Relaxed structures from a DFT study of MeCHO adsorbed on hydroxylated monoclinic ZrO2(-111), with 4.5 bridging OH per nm²

They can include metastable forms and reference structures, such as a clean host or a free molecule. Learned potentials proposed many of the starting structures, and made any amorphous part.

A slab (C2H16O79Zr36), relaxed in r2SCAN+rVV10 with the first 45 atoms held:
133
Lattice="11.9703 0 0 -4.9808 11.1149 0 0 0 31" pbc="T T F"
H 0.136 2.003 5.001
H 6.455 5.707 5.001
H 0.808 9.414 5
H 7.439 2.711 5.131
H 1.79 6.416 5.131
H -3.862 10.115 5.135
O -0.314 2.757 5.399
O 6.005 6.461 5.4
O 0.357 10.167 5.4
O 7.946 3.331 5.665
O 2.297 7.037 5.664
O -3.355 10.739 5.665
O 10.665 0.424 6.316
O 5.014 4.129 6.315
O -0.636 7.834 6.316
O 4.149 0.677 6.63
O 8.146 0.699 6.563
Zr 9.684 2.355 6.648
O -1.501 4.382 6.631
O 2.496 4.404 6.561
Zr 4.033 6.059 6.648
O -3.155 8.109 6.562
O 4.819 8.087 6.63
Zr -1.617 9.764 6.647
Zr 3.741 2.632 7.046
Zr -1.91 6.337 7.046
Zr 4.411 10.042 7.046
Zr 6.226 0.108 7.101
Zr 0.575 3.813 7.1
Zr 6.894 7.518 7.101
O 1.75 2.014 7.175
O 8.07 5.719 7.178
O 2.42 9.424 7.178
Zr 0.501 0.4 7.405
Zr 6.821 4.106 7.405
Zr 1.17 7.811 7.405
O 5.89 2.14 7.743
O 0.24 5.845 7.743
O 6.559 9.55 7.743
O -0.659 2.231 8.026
O 5.661 5.936 8.027
O 0.011 9.641 8.027
O 8.57 3.07 8.241
O 2.919 6.775 8.241
O -2.731 10.48 8.24
O 3.801 3.022 8.987
O -1.854 6.724 8.98
O 4.462 10.408 8.994
O 6.688 0.187 9.326
O 1.032 3.889 9.308
O 7.347 7.61 9.312
O 0.241 0.314 9.545
O 6.561 4.017 9.543
O 0.916 7.731 9.543
Zr 5.56 2.032 9.85
Zr -0.086 5.734 9.84
Zr 6.226 9.44 9.847
O 4.248 0.468 10.011
O -1.399 4.167 10.024
O 4.914 7.87 10.049
Zr -0.281 2.335 10.169
Zr 6.048 6.038 10.157
Zr 0.388 9.746 10.173
Zr 8.623 3.551 10.254
Zr 2.965 7.245 10.282
Zr -2.681 10.973 10.257
O 9.736 1.717 10.406
O 4.104 5.433 10.441
O -1.561 9.148 10.412
Zr 8.424 0.154 10.594
Zr 2.771 3.868 10.579
Zr -2.874 7.577 10.574
O 1.784 1.88 10.883
O 8.117 5.577 10.858
O 2.449 9.26 10.915
O 7.302 1.994 11.112
O 1.653 5.696 11.071
O -3.999 9.411 11.112
O 4.538 2.89 11.444
O -1.105 6.626 11.417
O 5.214 10.297 11.452
O -0.239 2.769 12.193
O 6.14 6.537 12.177
O 0.437 10.242 12.2
O 9.005 3.66 12.388
O -2.315 11.08 12.394
O 3.312 7.338 12.515
O 8.086 0.049 12.694
O 2.45 3.76 12.687
O -3.199 7.459 12.676
Zr 1.517 1.781 13.026
Zr 7.88 5.473 13.006
Zr 2.172 9.185 13.049
O 6.584 3.89 13.217
O 0.271 0.175 13.307
Zr 7.754 2.088 13.323
O 0.935 7.579 13.343
Zr -3.513 9.503 13.32
Zr 4.596 3.299 13.381
Zr 2.073 5.736 13.39
Zr -1.062 6.962 13.363
Zr 5.259 10.681 13.39
O 0.089 5.14 13.65
Zr 5.084 7.274 13.75
O 9.826 1.508 13.812
Zr -1.355 3.549 13.777
O -1.468 8.941 13.779
O 6.518 8.896 13.846
Zr -0.686 10.971 13.791
O 5.837 1.519 13.876
O 4.184 5.276 13.857
O 3.328 1.784 14.109
O -2.343 5.485 14.141
O 3.979 9.179 14.142
O 6.776 6.237 14.732
O 0.409 2.618 14.763
O 1.052 10.022 14.776
O 8.627 3.153 15.018
O -2.626 10.565 15.033
H 0.922 3.274 15.251
H 7.272 6.788 15.345
H 1.555 10.688 15.256
H 1.901 0.203 15.428
H 8.177 3.91 15.408
O 2.127 5.919 15.442
O 4.067 7.174 15.828
H 3.598 8.021 15.881
H 3.841 5.235 16.324
C 3.159 6.095 16.302
H 2.067 7.377 17.625
C 2.681 6.474 17.685
H 2.058 5.672 18.081
H 3.519 6.644 18.36

A slab (C2H16O79Zr36), relaxed in r2SCAN+rVV10 with the first 45 atoms held:
133
Lattice="11.9703 0 0 -4.9808 11.1149 0 0 0 31" pbc="T T F"
H 0.136 2.003 5.001
H 6.455 5.707 5.001
H 0.808 9.414 5
H 7.439 2.711 5.131
H 1.79 6.416 5.131
H -3.862 10.115 5.135
O -0.314 2.757 5.399
O 6.005 6.461 5.4
O 0.357 10.167 5.4
O 7.946 3.331 5.665
O 2.297 7.037 5.664
O -3.355 10.739 5.665
O 10.665 0.424 6.316
O 5.014 4.129 6.315
O -0.636 7.834 6.316
O 4.149 0.677 6.63
O 8.146 0.699 6.563
Zr 9.684 2.355 6.648
O -1.501 4.382 6.631
O 2.496 4.404 6.561
Zr 4.033 6.059 6.648
O -3.155 8.109 6.562
O 4.819 8.087 6.63
Zr -1.617 9.764 6.647
Zr 3.741 2.632 7.046
Zr -1.91 6.337 7.046
Zr 4.411 10.042 7.046
Zr 6.226 0.108 7.101
Zr 0.575 3.813 7.1
Zr 6.894 7.518 7.101
O 1.75 2.014 7.175
O 8.07 5.719 7.178
O 2.42 9.424 7.178
Zr 0.501 0.4 7.405
Zr 6.821 4.106 7.405
Zr 1.17 7.811 7.405
O 5.89 2.14 7.743
O 0.24 5.845 7.743
O 6.559 9.55 7.743
O -0.659 2.231 8.026
O 5.661 5.936 8.027
O 0.011 9.641 8.027
O 8.57 3.07 8.241
O 2.919 6.775 8.241
O -2.731 10.48 8.24
O 3.79 2.995 8.99
O -1.849 6.717 8.985
O 4.47 10.424 8.984
O 6.675 0.2 9.321
O 1.035 3.892 9.322
O 7.354 7.605 9.313
O 0.249 0.315 9.546
O 6.558 4.016 9.541
O 0.907 7.724 9.547
Zr 5.559 2.034 9.846
Zr -0.088 5.735 9.849
Zr 6.227 9.441 9.838
O -1.402 4.17 10.015
O 4.92 7.874 10.018
O 4.247 0.46 10.061
Zr -0.282 2.336 10.173
Zr 6.034 6.04 10.168
Zr 0.394 9.746 10.19
Zr 8.62 3.557 10.257
Zr 2.967 7.261 10.254
Zr -2.674 10.959 10.278
O 9.742 1.731 10.41
O 4.085 5.428 10.403
O -1.564 9.135 10.434
Zr 8.425 0.165 10.576
Zr 2.772 3.865 10.587
Zr -2.876 7.558 10.566
O 1.78 1.853 10.908
O 8.096 5.574 10.873
O 2.469 9.285 10.855
O 7.303 2 11.11
O 1.648 5.704 11.106
O -4.003 9.407 11.11
O 4.544 2.904 11.435
O -1.116 6.592 11.444
O 5.228 10.32 11.428
O -0.238 2.82 12.202
O 6.081 6.498 12.191
O 0.458 10.173 12.215
O 8.993 3.662 12.395
O 3.34 7.36 12.388
O -2.338 11.043 12.513
O 8.103 0.047 12.667
O 2.425 3.768 12.676
O -3.22 7.443 12.657
Zr 1.515 1.778 13.042
Zr 7.835 5.474 13.018
Zr 2.213 9.176 13.007
O 0.916 7.577 13.242
Zr 7.779 2.084 13.323
O 6.591 3.878 13.278
Zr 2.092 5.792 13.326
Zr -3.567 9.439 13.285
O 0.269 0.163 13.384
Zr 4.585 3.278 13.375
Zr -1.072 6.996 13.386
Zr 5.257 10.664 13.37
O 5.842 1.503 13.836
O 9.83 1.517 13.795
Zr -1.355 3.554 13.792
O 4.17 5.222 13.805
Zr 4.961 7.245 13.777
O 6.461 8.853 13.755
O 0.17 5.202 13.874
O -1.588 8.938 13.911
Zr -0.58 11.017 13.871
O 3.303 1.803 14.083
O -2.336 5.487 14.113
O 3.997 9.175 14.123
O 1.182 9.953 14.705
O 0.377 2.578 14.784
O 6.712 6.277 14.761
O 8.665 3.152 15.03
O 2.975 6.855 15.022
H 0.893 3.211 15.295
H 7.226 6.907 15.278
H 8.209 3.904 15.423
H 2.52 7.613 15.407
O -3.428 10.095 15.495
H 1.56 10.314 15.509
H -3.911 10.922 15.639
O -1.242 10.872 15.813
H -1.933 9.037 16.367
C -2.188 10.106 16.364
H 2.037 0.518 17.663
C -2.611 10.594 17.731
H -3.41 9.977 18.145
H -1.752 10.562 18.401

A slab (C2H16O79Zr36), relaxed in r2SCAN+rVV10 with the first 45 atoms held:
133
Lattice="11.9703 0 0 -4.9808 11.1149 0 0 0 31" pbc="T T F"
H 0.136 2.003 5.001
H 6.455 5.707 5.001
H 0.808 9.414 5
H 7.439 2.711 5.131
H 1.79 6.416 5.131
H -3.862 10.115 5.135
O -0.314 2.757 5.399
O 6.005 6.461 5.4
O 0.357 10.167 5.4
O 7.946 3.331 5.665
O 2.297 7.037 5.664
O -3.355 10.739 5.665
O 10.665 0.424 6.316
O 5.014 4.129 6.315
O -0.636 7.834 6.316
O 4.149 0.677 6.63
O 8.146 0.699 6.563
Zr 9.684 2.355 6.648
O -1.501 4.382 6.631
O 2.496 4.404 6.561
Zr 4.033 6.059 6.648
O -3.155 8.109 6.562
O 4.819 8.087 6.63
Zr -1.617 9.764 6.647
Zr 3.741 2.632 7.046
Zr -1.91 6.337 7.046
Zr 4.411 10.042 7.046
Zr 6.226 0.108 7.101
Zr 0.575 3.813 7.1
Zr 6.894 7.518 7.101
O 1.75 2.014 7.175
O 8.07 5.719 7.178
O 2.42 9.424 7.178
Zr 0.501 0.4 7.405
Zr 6.821 4.106 7.405
Zr 1.17 7.811 7.405
O 5.89 2.14 7.743
O 0.24 5.845 7.743
O 6.559 9.55 7.743
O -0.659 2.231 8.026
O 5.661 5.936 8.027
O 0.011 9.641 8.027
O 8.57 3.07 8.241
O 2.919 6.775 8.241
O -2.731 10.48 8.24
O 3.798 3.009 8.989
O -1.851 6.721 8.986
O 4.464 10.427 8.993
O 6.693 0.197 9.326
O 1.037 3.899 9.315
O 7.35 7.609 9.319
O 0.242 0.318 9.544
O 6.561 4.016 9.546
O 0.913 7.726 9.546
Zr 5.567 2.027 9.845
Zr -0.087 5.735 9.843
Zr 6.218 9.45 9.863
O 4.249 0.464 10.009
O -1.405 4.171 10.004
O 4.912 7.873 10.015
Zr -0.282 2.339 10.163
Zr 6.037 6.046 10.164
Zr 0.392 9.753 10.17
Zr 8.62 3.559 10.256
Zr 2.968 7.259 10.262
Zr -2.679 10.965 10.257
O 9.744 1.733 10.422
O 4.089 5.428 10.414
O -1.555 9.136 10.418
Zr 8.445 0.152 10.61
Zr 2.776 3.862 10.585
Zr -2.877 7.572 10.577
O 1.779 1.873 10.883
O 8.095 5.585 10.873
O 2.447 9.284 10.893
O 7.308 1.994 11.123
O 1.65 5.695 11.112
O -3.994 9.409 11.105
O 4.543 2.879 11.443
O -1.11 6.582 11.44
O 5.208 10.294 11.464
O -0.208 2.861 12.182
O 6.088 6.521 12.191
O 0.439 10.245 12.197
O 8.983 3.688 12.389
O 3.339 7.354 12.394
O -2.303 11.074 12.392
O 8.088 0.044 12.723
O 2.444 3.749 12.693
O -3.204 7.459 12.678
Zr 1.525 1.773 13.014
Zr 7.838 5.495 13.015
Zr 2.194 9.186 13.026
O 0.265 0.183 13.237
Zr 7.761 2.093 13.316
O 6.589 3.885 13.274
Zr 2.119 5.786 13.326
O 0.936 7.584 13.266
Zr -3.551 9.494 13.313
Zr 4.598 3.256 13.382
Zr -1.053 6.973 13.375
Zr 5.263 10.675 13.462
O 9.833 1.562 13.729
Zr -1.352 3.569 13.744
O 4.188 5.213 13.798
Zr 4.969 7.245 13.78
O -1.469 8.926 13.799
O 6.512 8.865 13.799
Zr -0.688 10.946 13.785
O 5.841 1.492 13.878
O 0.193 5.191 13.872
O 3.316 1.759 14.121
O -2.331 5.479 14.116
O 3.982 9.145 14.118
O 0.365 2.562 14.787
O 6.712 6.274 14.767
O 1.054 9.973 14.771
O 2.992 6.827 15.038
O -2.673 10.543 15.029
O 8.662 3.131 15.053
H 0.881 3.259 15.211
H 1.564 10.637 15.248
H 7.221 6.926 15.26
H 1.844 0.184 15.406
H 8.203 3.886 15.44
H 2.539 7.586 15.422
O 5.819 10.909 15.757
H 10.084 1.633 16.141
C 10.735 0.799 16.448
C 11.487 0.936 17.718
H 0.127 1.842 17.661
H 0.14 0.066 17.911
H 10.781 1.095 18.539
